Relaxed structures: R-3m PtTe(0001) on P63mc CdBr2(0001)

1 cell of PtTe(0001) on 1 of CdBr2(0001), with [11-20] along [11-20]; the film is strained by +0.8% and +0.8% in the plane and −0.8% along its normal. The learned potential PET-MAD placed the film on the substrate, for up to three pairs of terminations. DFT then relaxed up to 6 Å on each side of the interface, with the rest of the substrate held and the rest of the film rigid, and the same atoms of each slab alone.

The interface (8 Br, 4 Cd, 4 Pt and 4 Te atoms), relaxed in r2SCAN+rVV10:
20
Lattice="3.99 0 0 -1.995 3.4554 0 0 0 50.4" pbc="T T F"
Br 0 2.3 7.424
Cd 1.996 1.148 8.985
Br 1.995 3.451 10.546
Br 1.995 1.152 13.688
Cd 0 2.304 15.259
Br 0 0 16.829
Br 0 2.304 19.994
Cd 1.995 1.152 21.565
Br 0 0 23.136
Br 2.019 1.144 26.225
Cd 0.026 2.296 27.785
Br -1.967 3.449 29.343
Te 2.026 1.163 32.462
Pt 0.03 2.316 33.666
Pt 0.032 0.011 35.13
Te 2.021 1.166 36.368
Te 0.068 2.3 39.072
Pt -1.928 3.45 40.306
Pt 2.061 1.145 41.783
Te 0.065 2.297 42.993

The strained slab of R-3m PtTe(0001) alone (4 Pt and 4 Te atoms), relaxed in r2SCAN+rVV10:
8
Lattice="3.99 0 0 -1.995 3.4554 0 0 0 24" pbc="T T F"
Te 2.024 1.169 6.728
Pt 0.027 2.322 7.949
Pt 0.03 0.017 9.408
Te 2.018 1.172 10.646
Te 0.046 2.318 13.357
Pt 0.045 0.013 14.59
Pt 2.039 1.163 16.067
Te 0.044 2.315 17.277
